Relaxed point defects in TiW2O8 (P2/c)

Each is one defect in a periodic cell, named by the atoms that it adds and removes. Nearby atoms may have rearranged, and its site needn't be the most stable one. Unless it was free, the lattice is the bulk crystal's, which may come from another functional.

W in place of one O atom (O63Ti8W17, charge +2), loosely relaxed in r2SCAN:
88
Lattice="0.0618 5.7507 9.1506 -0.0618 5.7507 -9.1506 -9.803 5.7507 0.0225" pbc="T T T"
Ti -1.287 6.725 -6.832
O -2.874 6.64 -5.78
O -7.742 12.37 -5.77
O -0.64 5.224 -5.67
O -5.506 10.949 -5.73
O -5.368 7.982 -5.563
O -7.699 9.298 -5.602
O -0.418 7.976 -5.531
O -2.741 9.154 -5.458
W -1.306 3.92 -4.67
W -6.221 9.684 -4.705
W -3.782 7.603 -4.542
W -8.522 13.281 -4.468
O -4.53 9.287 -3.587
O -4.345 6.306 -3.466
O -7.071 8.034 -3.517
O -9.43 9.305 -3.509
O -7.013 10.662 -3.362
O -2.062 5.005 -3.251
O -2.208 7.801 -3.336
O -2.043 10.547 -3.32
O -9.342 12.095 -3.329
Ti -3.825 4.754 -2.252
Ti -8.502 10.522 -2.262
Ti -3.684 10.547 -2.295
W -1.637 6.586 -2.022
O -0.522 5.025 -1.223
O -5.271 10.526 -1.241
O -0.401 10.544 -1.232
O -5.287 4.957 -1.132
O -8.013 6.309 -1.126
O -0.436 7.812 -1.063
O -5.059 7.906 -1.133
O -8.011 12.048 -1.079
O -3.081 12.056 -1.119
O -0.32 2.357 -1.036
O -2.886 3.551 -0.961
O -7.744 9.279 -1.004
O -2.804 9.284 -0.992
O -5.219 13.783 -1.04
O -7.786 15.007 -0.992
W -3.568 7.498 -0.272
W -8.65 7.632 -0.114
W -3.756 13.365 -0.116
W -8.588 13.354 -0.015
W -5.984 9.561 0.12
W -1.207 9.694 0.138
W -6.092 3.909 0.152
W -1.221 3.919 0.179
O -6.911 7.944 0.946
O -2.069 2.294 1.02
O -2.027 7.993 1.009
O -4.523 9.19 1.016
O -9.504 9.355 1.045
O -6.967 13.701 0.99
O -9.489 14.967 0.979
O -4.633 3.522 1.075
O -4.433 6.56 1.116
O -6.705 10.878 1.129
O -6.792 5.178 1.167
O -1.873 5.246 1.193
O -9.431 6.74 1.241
O -1.831 10.994 1.174
O -4.531 12.439 1.24
O -9.391 12.411 1.272
Ti -5.943 6.682 2.199
Ti -1.258 6.743 2.307
Ti -6.137 12.297 2.281
O -0.569 5.228 3.445
O -2.788 6.715 3.388
O -5.496 10.915 3.442
O -7.713 12.444 3.367
O -7.677 9.219 3.545
O -5.247 7.977 3.565
O -0.379 8.063 3.61
O -2.736 9.34 3.59
W -1.151 3.929 4.487
W -6.198 9.595 4.456
W -3.598 7.636 4.74
W -8.481 13.378 4.727
O -6.995 7.966 5.609
O -9.367 9.254 5.616
O -4.501 9.257 5.565
O -4.23 6.297 5.727
O -2.132 8.087 5.663
O -9.148 12.059 5.724
O -6.934 10.559 5.807
Ti -8.519 10.56 6.89

W in place of one O atom (O63Ti8W17, charge +4), loosely relaxed in r2SCAN:
88
Lattice="0.0618 5.7507 9.1506 -0.0618 5.7507 -9.1506 -9.803 5.7507 0.0225" pbc="T T T"
W -8.739 10.903 -7.016
Ti -1.32 6.818 -6.863
O -7.905 12.313 -5.894
O -0.451 5.095 -5.763
O -2.844 6.572 -5.739
O -7.781 9.54 -5.729
O -5.589 11.028 -5.693
O -5.356 8.022 -5.601
O -0.438 7.966 -5.576
O -2.79 9.234 -5.644
W -6.202 9.679 -4.703
W -1.35 3.911 -4.627
W -3.652 7.593 -4.474
W -8.572 13.388 -4.38
O -7.096 8.074 -3.669
O -4.549 9.313 -3.624
O -2.203 7.993 -3.537
O -9.435 9.255 -3.548
O -4.364 6.328 -3.412
O -2.136 10.578 -3.366
O -9.22 12.034 -3.425
O -2.066 4.908 -3.333
O -6.984 10.583 -3.339
Ti -3.786 10.634 -2.384
Ti -3.714 4.9 -2.281
Ti -8.577 10.508 -2.294
O -0.441 10.585 -1.3
O -0.328 4.668 -1.177
O -5.268 4.897 -1.208
O -5.31 10.552 -1.214
O -3.099 12.056 -1.166
O -7.939 6.179 -1.057
O -2.998 6.325 -1.125
O -7.995 12.017 -1.124
O -2.833 3.511 -0.967
O -5.188 7.95 -1.018
O -7.754 9.184 -0.95
O -2.892 9.309 -1.013
O -5.257 13.808 -1.015
O -7.735 14.997 -1.012
O -0.361 1.949 -0.933
O -0.291 8.109 -0.894
W -8.598 7.568 -0.142
W -3.722 7.588 -0.102
W -1.318 9.672 -0.056
W -8.553 13.335 -0.097
W -3.749 13.35 -0.145
W -6.005 3.884 0.101
W -1.196 3.831 0.153
W -6.057 9.633 0.156
O -2.138 2.214 1.022
O -2.017 8.039 1.007
O -6.953 13.762 1.005
O -4.573 3.579 1.059
O -1.754 5.19 1.145
O -6.909 7.939 1.055
O -9.56 8.953 1.114
O -4.573 9.231 1.061
O -1.696 11.007 1.071
O -9.366 15.304 1.098
O -6.902 5.108 1.22
O -4.498 6.568 1.211
O -6.738 10.943 1.151
O -4.532 12.438 1.21
O -9.382 12.514 1.278
Ti -1.192 6.719 2.289
Ti -5.962 6.843 2.313
Ti -6.107 12.45 2.302
O -7.735 12.492 3.316
O -2.804 6.716 3.362
O -5.49 10.987 3.45
O -0.593 5.216 3.457
O -7.599 9.19 3.549
O -5.22 8.032 3.559
O -0.376 8.005 3.563
O -2.727 9.311 3.552
W -1.278 3.898 4.444
W -6.132 9.669 4.453
W -3.547 7.659 4.71
W -8.556 13.328 4.693
O -6.973 7.902 5.586
O -2.055 8.047 5.618
O -9.366 9.205 5.596
O -4.468 9.291 5.566
O -4.292 6.367 5.708
O -9.128 12.021 5.738
O -6.937 10.562 5.804
Ti -8.47 10.524 6.897

W in place of one O atom (O63Ti8W17, charge +6), loosely relaxed in r2SCAN:
88
Lattice="0.0618 5.7507 9.1506 -0.0618 5.7507 -9.1506 -9.803 5.7507 0.0225" pbc="T T T"
W -1.121 7.232 -6.691
O -2.05 8.869 -5.975
O -2.923 6.587 -5.944
O -5.508 10.991 -5.653
O -0.697 5.594 -5.6
O -5.297 7.978 -5.61
O -7.651 9.278 -5.626
W -6.2 9.658 -4.692
W -1.191 4.091 -4.621
W -3.654 7.59 -4.423
W -8.415 13.366 -4.383
O -2.094 7.955 -3.684
O -4.449 9.22 -3.651
O -9.401 9.396 -3.592
O -7.069 8.027 -3.525
O -2.108 10.518 -3.468
O -4.287 6.301 -3.439
O -2.004 4.947 -3.312
O -6.977 10.574 -3.303
O -9.195 12.136 -3.338
Ti -3.651 10.538 -2.269
Ti -3.697 4.771 -2.219
Ti -8.526 10.695 -2.241
O -0.373 10.654 -1.252
O -5.246 4.846 -1.188
O -5.298 10.578 -1.22
O -3.036 12.022 -1.178
O -3.048 6.299 -1.141
O -2.836 9.269 -1.054
O -7.902 12.103 -1.101
O -2.825 3.516 -0.956
O -0.282 4.802 -1.049
O -7.928 6.333 -0.992
O -0.312 8.053 -1.04
O -5.236 13.7 -1.047
O -7.72 15.078 -0.963
O -0.25 2.26 -0.936
O -5.199 8.061 -0.887
O -7.777 9.281 -0.847
W -3.772 13.298 -0.164
W -3.658 7.6 -0.104
W -8.632 13.406 -0.104
W -8.615 7.618 0.023
W -6.124 9.669 0.09
W -1.113 9.664 0.069
W -6.041 3.926 0.171
W -1.227 3.905 0.172
O -2.088 2.142 0.92
O -4.566 3.422 1.04
O -2.015 8.026 0.98
O -6.951 13.775 1.038
O -9.471 15.106 1.048
O -6.931 8.022 1.105
O -4.504 9.417 1.143
O -2.054 10.837 1.143
O -6.663 5.232 1.191
O -1.799 5.232 1.186
O -6.688 10.97 1.16
O -4.466 12.252 1.209
O -9.377 12.485 1.245
O -9.524 6.567 1.345
O -4.439 6.721 1.276
O -9.773 8.961 1.43
Ti -3.612 10.649 2.24
Ti -6.01 6.72 2.33
Ti -1.168 6.789 2.328
Ti -6.231 12.566 2.312
O -2.763 6.794 3.344
O -7.667 6.685 3.41
O -2.701 9.553 3.449
O -5.271 10.922 3.365
O -7.691 12.384 3.42
O -0.488 5.322 3.494
O -5.206 8.052 3.602
O -0.343 8.128 3.566
O -7.597 9.304 3.573
W -0.991 3.959 4.507
W -6.139 9.7 4.493
W -3.574 7.655 4.715
W -8.495 13.402 4.737
O -2.057 8.211 5.491
O -6.875 8.065 5.646
O -9.269 9.305 5.581
O -4.436 9.332 5.595
O -4.16 6.33 5.72
O -6.885 10.679 5.796
O -9.134 12.123 5.797
Ti -8.445 10.673 6.972

W in place of one O atom (O63Ti8W17, charge +8), loosely relaxed in r2SCAN:
88
Lattice="0.0618 5.7507 9.1506 -0.0618 5.7507 -9.1506 -9.803 5.7507 0.0225" pbc="T T T"
Ti -1.566 6.83 -6.773
W -8.528 10.525 -6.728
O -8.043 12.261 -6.059
O -0.411 5.129 -5.847
O -2.964 6.512 -5.724
O -7.784 9.326 -5.681
O -5.675 10.942 -5.687
O -0.53 7.943 -5.638
O -2.853 9.203 -5.598
O -5.383 8.011 -5.54
W -1.387 3.875 -4.661
W -6.03 9.637 -4.522
W -8.596 13.496 -4.461
W -3.687 7.599 -4.385
O -7.118 8.103 -3.654
O -9.445 9.286 -3.594
O -9.286 12.058 -3.56
O -2.203 7.942 -3.514
O -4.505 9.307 -3.514
O -2.082 4.919 -3.384
O -4.387 6.316 -3.37
O -7 10.623 -3.389
O -2.112 10.56 -3.338
Ti -8.684 10.696 -2.461
Ti -3.692 4.857 -2.305
Ti -3.662 10.762 -2.246
O -0.433 10.58 -1.262
O -0.265 2.206 -1.223
O -0.299 4.798 -1.157
O -5.305 4.934 -1.197
O -7.64 9.288 -1.152
O -5.226 10.619 -1.183
O -7.955 12.044 -1.202
O -3.022 6.292 -1.121
O -3.017 12.138 -1.123
O -2.811 3.55 -0.973
O -5.144 8.002 -0.998
O -2.852 9.321 -0.955
O -5.265 13.84 -1.005
O -7.735 15.007 -0.967
O -8.019 6.225 -0.94
O -0.263 8.126 -0.847
W -8.514 7.891 -0.379
W -3.69 7.572 -0.089
W -8.518 13.299 -0.109
W -3.774 13.367 -0.065
W -1.184 3.825 0.049
W -5.992 3.869 0.044
W -1.285 9.667 -0.002
W -5.961 9.666 0.174
O -2.144 2.235 1.022
O -6.919 7.969 0.974
O -1.994 8.007 1.02
O -9.515 8.734 1.029
O -6.957 13.749 1.037
O -4.593 3.574 1.066
O -1.681 5.104 1.148
O -4.523 9.268 1.105
O -1.617 11.066 1.096
O -6.998 5.101 1.239
O -4.545 6.573 1.209
O -6.73 10.949 1.153
O -4.538 12.424 1.224
O -9.367 15.291 1.19
O -9.352 12.468 1.268
Ti -1.146 6.672 2.266
Ti -6.009 6.84 2.274
Ti -6.184 12.42 2.34
O -2.793 6.69 3.344
O -7.759 12.424 3.386
O -0.603 5.201 3.466
O -7.595 9.109 3.504
O -2.732 9.334 3.49
O -5.514 10.958 3.473
O -5.231 7.982 3.557
O -0.359 7.996 3.566
W -1.309 3.893 4.443
W -6.136 9.65 4.479
W -3.565 7.617 4.657
W -8.593 13.29 4.743
O -7.017 7.852 5.561
O -2.06 8.086 5.56
O -9.392 9.189 5.56
O -4.481 9.293 5.561
O -4.257 6.348 5.704
O -6.986 10.526 5.794
O -9.164 12.023 5.819
Ti -8.467 10.6 6.996

W in place of one O atom (O63Ti8W17, charge +3, atomic moments summing to 0.9 μB), loosely relaxed in r2SCAN:
88
Lattice="0.0618 5.7507 9.1506 -0.0618 5.7507 -9.1506 -9.803 5.7507 0.0225" pbc="T T T"
W -8.734 10.923 -7.012
Ti -1.309 6.805 -6.865
O -7.908 12.328 -5.883
O -0.463 5.087 -5.771
O -2.842 6.568 -5.735
O -7.785 9.54 -5.723
O -5.589 11.015 -5.704
O -5.353 8.021 -5.6
O -0.435 7.964 -5.574
O -2.792 9.23 -5.645
W -6.201 9.677 -4.694
W -1.355 3.905 -4.634
W -3.652 7.591 -4.479
W -8.571 13.399 -4.372
O -7.094 8.082 -3.666
O -9.44 9.264 -3.551
O -4.55 9.314 -3.622
O -2.205 7.994 -3.537
O -4.367 6.331 -3.414
O -2.13 10.579 -3.367
O -9.221 12.04 -3.421
O -2.071 4.907 -3.338
O -6.981 10.594 -3.342
Ti -3.771 10.625 -2.367
Ti -3.709 4.899 -2.289
Ti -8.578 10.519 -2.285
O -0.418 10.587 -1.286
O -0.331 4.673 -1.178
O -5.263 4.895 -1.214
O -5.308 10.554 -1.214
O -3.093 12.055 -1.162
O -7.929 6.198 -1.059
O -2.995 6.324 -1.131
O -7.994 12.027 -1.126
O -2.828 3.509 -0.969
O -5.192 7.955 -1.017
O -7.754 9.197 -0.952
O -2.89 9.299 -1.013
O -5.249 13.796 -1.025
O -7.735 14.996 -1.005
O -0.362 1.956 -0.926
O -0.296 8.103 -0.895
W -8.594 7.57 -0.139
W -3.719 7.589 -0.106
W -8.558 13.344 -0.093
W -3.747 13.35 -0.139
W -1.309 9.678 -0.038
W -6.008 3.877 0.084
W -1.196 3.83 0.154
W -6.053 9.63 0.155
O -2.131 2.214 1.024
O -2.022 8.026 1.01
O -6.949 13.752 1.009
O -4.574 3.559 1.051
O -1.76 5.187 1.145
O -6.909 7.943 1.052
O -9.555 8.968 1.114
O -4.57 9.234 1.062
O -6.739 10.937 1.148
O -1.713 11.01 1.082
O -9.368 15.307 1.099
O -6.906 5.089 1.2
O -4.488 6.575 1.208
O -4.524 12.429 1.211
O -9.385 12.515 1.282
Ti -1.203 6.721 2.282
Ti -5.975 6.823 2.309
Ti -6.106 12.446 2.304
O -7.734 12.494 3.315
O -2.808 6.704 3.363
O -5.493 10.986 3.446
O -0.594 5.211 3.455
O -5.228 8.017 3.561
O -0.379 8.009 3.557
O -7.609 9.189 3.558
O -2.739 9.306 3.553
W -1.276 3.896 4.444
W -6.136 9.669 4.461
W -3.554 7.651 4.707
W -8.555 13.344 4.683
O -6.968 7.913 5.594
O -2.059 8.042 5.614
O -9.377 9.205 5.601
O -4.466 9.289 5.562
O -4.286 6.356 5.713
O -9.128 12.044 5.723
O -6.93 10.563 5.802
Ti -8.488 10.536 6.894

W in place of one O atom (O63Ti8W17, charge +5, atomic moments summing to 1 μB), loosely relaxed in r2SCAN:
88
Lattice="0.0618 5.7507 9.1506 -0.0618 5.7507 -9.1506 -9.803 5.7507 0.0225" pbc="T T T"
W -1.099 7.278 -6.67
O -2.06 8.904 -5.986
O -2.922 6.578 -5.903
O -5.512 10.995 -5.653
O -0.684 5.561 -5.619
O -5.302 7.983 -5.607
O -7.653 9.277 -5.624
W -6.202 9.666 -4.687
W -1.189 4.093 -4.643
W -3.667 7.578 -4.43
W -8.461 13.373 -4.39
O -2.114 7.964 -3.686
O -4.461 9.231 -3.648
O -9.406 9.396 -3.593
O -7.073 8.034 -3.522
O -2.107 10.507 -3.454
O -4.31 6.303 -3.425
O -2.017 4.938 -3.314
O -6.982 10.583 -3.304
O -9.205 12.132 -3.337
Ti -3.644 10.538 -2.284
Ti -3.676 4.78 -2.242
Ti -8.535 10.682 -2.235
O -5.237 4.84 -1.186
O -5.301 10.586 -1.219
O -0.37 10.656 -1.242
O -3.038 12.02 -1.179
O -0.289 4.798 -1.058
O -3.048 6.303 -1.132
O -7.909 12.105 -1.105
O -0.236 2.258 -0.953
O -2.823 3.511 -0.959
O -7.911 6.329 -1.009
O -0.312 8.054 -1.04
O -2.831 9.269 -1.044
O -5.229 13.707 -1.037
O -7.716 15.072 -0.958
O -5.192 8.07 -0.882
O -7.775 9.293 -0.843
W -3.757 13.3 -0.155
W -3.652 7.605 -0.093
W -8.632 13.407 -0.106
W -8.625 7.587 0.038
W -6.126 9.672 0.083
W -1.114 9.67 0.073
W -6.033 3.925 0.163
W -1.228 3.886 0.168
O -2.1 2.152 0.914
O -2.014 8.026 0.985
O -6.951 13.767 1.037
O -9.471 15.095 1.049
O -4.57 3.418 1.051
O -6.926 8.023 1.102
O -4.5 9.429 1.149
O -6.656 5.234 1.186
O -1.795 5.226 1.18
O -2.048 10.843 1.15
O -6.689 10.972 1.163
O -4.461 12.25 1.218
O -9.376 12.48 1.242
O -9.461 6.549 1.338
O -4.443 6.73 1.283
O -9.772 8.958 1.421
Ti -3.607 10.66 2.243
Ti -6.03 6.724 2.325
Ti -1.16 6.76 2.332
Ti -6.226 12.558 2.307
O -2.766 6.787 3.341
O -7.673 6.696 3.415
O -2.699 9.536 3.444
O -5.27 10.919 3.368
O -7.683 12.383 3.423
O -0.477 5.315 3.494
O -5.213 8.051 3.601
O -0.34 8.115 3.565
O -7.603 9.32 3.561
W -0.985 3.938 4.507
W -6.149 9.693 4.492
W -3.575 7.655 4.71
W -8.496 13.403 4.734
O -2.06 8.199 5.489
O -6.901 8.085 5.631
O -9.262 9.321 5.606
O -4.436 9.33 5.589
O -4.165 6.331 5.717
O -6.881 10.69 5.793
O -9.135 12.128 5.795
Ti -8.432 10.678 6.972

W in place of one O atom (O63Ti8W17, charge +7, atomic moments summing to 1 μB), loosely relaxed in r2SCAN:
88
Lattice="0.0618 5.7507 9.1506 -0.0618 5.7507 -9.1506 -9.803 5.7507 0.0225" pbc="T T T"
W -1.161 6.778 -6.781
O -2.996 6.621 -5.839
O -0.715 5.28 -5.684
O -5.535 11.008 -5.688
O -5.371 7.971 -5.609
O -0.382 8.05 -5.58
O -7.709 9.273 -5.608
W -6.267 9.733 -4.675
W -1.263 3.896 -4.543
W -3.905 7.592 -4.48
W -8.411 13.396 -4.456
O -2.285 8.317 -4.074
O -9.443 9.34 -3.574
O -4.565 9.266 -3.622
O -7.077 8.037 -3.524
O -4.336 6.321 -3.361
O -9.251 12.173 -3.418
O -2.059 4.899 -3.322
O -7.041 10.672 -3.347
Ti -8.627 10.782 -2.288
Ti -3.695 4.756 -2.195
Ti -3.686 10.601 -2.229
O -0.387 4.873 -1.21
O -5.312 10.635 -1.234
O -0.324 10.74 -1.154
O -5.24 4.825 -1.149
O -3.033 6.319 -1.144
O -7.827 6.419 -1.062
O -7.969 12.147 -1.117
O -3.039 12.052 -1.109
O -0.309 2.243 -1.003
O -0.349 8.128 -1.024
O -7.749 9.337 -0.977
O -2.808 9.317 -1.015
O -5.221 13.684 -0.978
O -2.836 3.483 -0.934
O -5.159 8.113 -0.916
O -7.72 15.089 -0.932
W -3.627 7.622 -0.109
W -8.632 7.725 -0.072
W -8.666 13.435 -0.093
W -3.745 13.354 -0.1
W -6.144 9.653 0.024
W -1.148 3.953 0.139
W -1.099 9.715 0.078
W -6.045 3.921 0.205
O -6.898 8.049 1.043
O -2.032 8.048 1.018
O -6.978 13.765 1.04
O -2.019 2.201 1.121
O -4.58 3.435 1.104
O -1.836 5.242 1.137
O -9.463 9.29 1.072
O -4.504 9.452 1.12
O -6.72 10.95 1.129
O -9.49 15.111 1.085
O -6.704 5.244 1.182
O -4.449 6.74 1.247
O -1.997 10.959 1.242
O -9.423 12.485 1.236
O -9.419 6.685 1.274
O -4.455 12.269 1.274
Ti -6.284 12.469 2.224
Ti -6.029 6.723 2.258
Ti -1.214 6.751 2.306
Ti -3.675 10.605 2.273
O -0.718 5.11 3.425
O -7.669 6.682 3.381
O -2.83 6.74 3.351
O -5.291 10.917 3.381
O -7.694 12.347 3.405
O -2.783 9.481 3.451
O -0.386 7.989 3.583
O -5.24 8.053 3.591
O -7.622 9.327 3.621
W -6.136 9.698 4.533
W -3.66 7.605 4.685
W -8.475 13.375 4.716
W -0.97 3.976 4.752
O -2.121 8.13 5.505
O -6.892 8.043 5.634
O -4.461 9.308 5.613
O -4.241 6.311 5.737
O -9.254 9.363 5.709
O -1.971 4.944 5.834
O -6.837 10.701 5.828
O -9.136 12.08 5.751
Ti -8.342 10.772 7.052

W in place of one Ti atom (O64Ti7W17, charge +2), loosely relaxed in r2SCAN:
88
Lattice="0.0618 5.7507 9.1506 -0.0618 5.7507 -9.1506 -9.803 5.7507 0.0225" pbc="T T T"
W -1.271 6.656 -6.861
O -2.842 6.71 -5.832
O -0.643 5.216 -5.733
O -5.54 10.956 -5.705
O -0.464 7.928 -5.631
O -5.333 7.992 -5.574
O -7.708 9.279 -5.61
O -2.795 9.263 -5.595
W -1.334 3.864 -4.671
W -6.224 9.634 -4.718
W -3.668 7.661 -4.396
W -8.504 13.366 -4.411
O -4.524 9.242 -3.554
O -9.424 9.262 -3.559
O -7.066 7.979 -3.539
O -2.147 7.968 -3.543
O -4.298 6.296 -3.448
O -9.229 12.045 -3.436
O -2.084 4.821 -3.341
O -6.985 10.567 -3.34
O -2.097 10.592 -3.344
Ti -3.706 4.8 -2.263
Ti -8.57 10.577 -2.321
Ti -3.711 10.579 -2.229
O -5.298 4.816 -1.223
O -0.384 4.839 -1.231
O -5.298 10.568 -1.213
O -0.396 10.571 -1.236
O -7.983 6.296 -1.105
O -3.065 6.282 -1.139
O -7.966 12.043 -1.132
O -3.052 12.046 -1.117
O -5.239 13.704 -1.054
O -0.332 2.216 -1.029
O -2.85 3.496 -0.963
O -5.217 7.979 -1.01
O -0.321 8.002 -1.024
O -7.759 9.241 -0.996
O -2.858 9.263 -0.994
O -7.762 15.02 -0.987
W -8.614 7.66 -0.153
W -3.732 7.59 -0.117
W -8.624 13.342 -0.107
W -3.778 13.365 -0.139
W -6.093 3.91 0.144
W -1.155 3.931 0.104
W -1.146 9.616 0.096
W -6.058 9.635 0.167
O -4.599 3.51 1.026
O -6.949 7.993 1.024
O -2.041 7.984 0.997
O -9.488 9.265 1.044
O -6.957 13.745 1.003
O -2.016 2.179 1.058
O -1.837 5.208 1.143
O -4.574 9.28 1.058
O -9.493 15.035 1.062
O -6.751 5.22 1.153
O -4.507 6.678 1.244
O -6.742 10.956 1.156
O -1.836 10.965 1.16
O -9.408 12.428 1.242
O -4.514 12.435 1.236
O -9.439 6.711 1.281
Ti -6.105 6.695 2.307
Ti -1.209 6.701 2.288
Ti -6.118 12.447 2.293
O -0.581 5.207 3.434
O -7.705 6.685 3.364
O -2.811 6.676 3.359
O -5.468 10.971 3.448
O -7.713 12.428 3.356
O -2.727 9.283 3.533
O -5.262 7.994 3.597
O -0.376 7.983 3.579
O -7.62 9.26 3.573
W -1.263 3.931 4.474
W -6.127 9.661 4.456
W -3.597 7.591 4.706
W -8.489 13.341 4.718
O -2.098 8.004 5.601
O -9.371 9.247 5.56
O -4.459 9.27 5.586
O -4.255 6.291 5.73
O -6.982 7.953 5.656
O -9.157 12.032 5.737
O -6.923 10.567 5.821
Ti -8.513 10.552 6.864

W in place of one Ti atom (O64Ti7W17, charge +1, atomic moments summing to 1 μB), loosely relaxed in r2SCAN:
88
Lattice="0.0618 5.7507 9.1506 -0.0618 5.7507 -9.1506 -9.803 5.7507 0.0225" pbc="T T T"
W -1.271 6.693 -6.861
O -2.871 6.679 -5.799
O -0.659 5.223 -5.714
O -5.536 10.957 -5.705
O -0.451 7.933 -5.613
O -5.329 7.991 -5.569
O -7.697 9.276 -5.609
O -2.789 9.26 -5.594
W -1.329 3.872 -4.678
W -6.215 9.638 -4.709
W -3.656 7.638 -4.414
W -8.51 13.37 -4.402
O -9.423 9.267 -3.562
O -4.527 9.253 -3.556
O -7.066 7.984 -3.536
O -2.153 7.974 -3.535
O -4.319 6.292 -3.424
O -9.221 12.049 -3.423
O -2.093 4.818 -3.338
O -6.983 10.575 -3.341
O -2.096 10.596 -3.342
Ti -3.712 4.828 -2.294
Ti -8.567 10.564 -2.306
Ti -3.717 10.566 -2.243
O -5.306 4.82 -1.213
O -0.386 4.842 -1.234
O -5.302 10.576 -1.212
O -0.387 10.568 -1.237
O -7.964 6.291 -1.126
O -3.063 6.289 -1.126
O -7.963 12.042 -1.129
O -3.06 12.049 -1.13
O -5.241 13.715 -1.056
O -0.326 2.221 -1.038
O -2.85 3.498 -0.962
O -5.216 7.984 -1.013
O -0.317 7.998 -1.026
O -7.755 9.252 -0.995
O -2.859 9.267 -0.99
O -7.758 15.014 -0.98
W -8.626 7.639 -0.138
W -3.735 7.594 -0.111
W -8.627 13.342 -0.105
W -3.772 13.369 -0.148
W -6.091 3.911 0.143
W -1.159 3.925 0.097
W -1.151 9.624 0.103
W -6.066 9.639 0.158
O -2.028 2.185 1.039
O -4.602 3.506 1.032
O -6.952 7.993 1.019
O -2.046 7.981 1.003
O -9.493 9.261 1.042
O -6.957 13.738 1.007
O -1.839 5.204 1.142
O -4.583 9.279 1.057
O -1.82 10.974 1.142
O -9.496 15.02 1.067
O -6.754 5.218 1.161
O -4.514 6.676 1.245
O -6.746 10.957 1.155
O -9.41 12.419 1.242
O -4.511 12.433 1.227
O -9.409 6.682 1.251
Ti -6.116 6.694 2.306
Ti -1.209 6.697 2.289
Ti -6.105 12.446 2.292
O -0.579 5.204 3.436
O -7.708 6.682 3.374
O -2.81 6.668 3.359
O -5.467 10.969 3.44
O -7.705 12.425 3.355
O -2.724 9.269 3.53
O -5.264 7.987 3.593
O -0.371 7.979 3.573
O -7.619 9.255 3.567
W -1.259 3.925 4.481
W -6.129 9.662 4.455
W -3.595 7.592 4.705
W -8.485 13.345 4.711
O -2.102 8 5.605
O -9.372 9.248 5.561
O -4.463 9.264 5.578
O -4.259 6.291 5.727
O -6.979 7.964 5.656
O -9.158 12.039 5.724
O -6.917 10.573 5.811
Ti -8.504 10.58 6.894
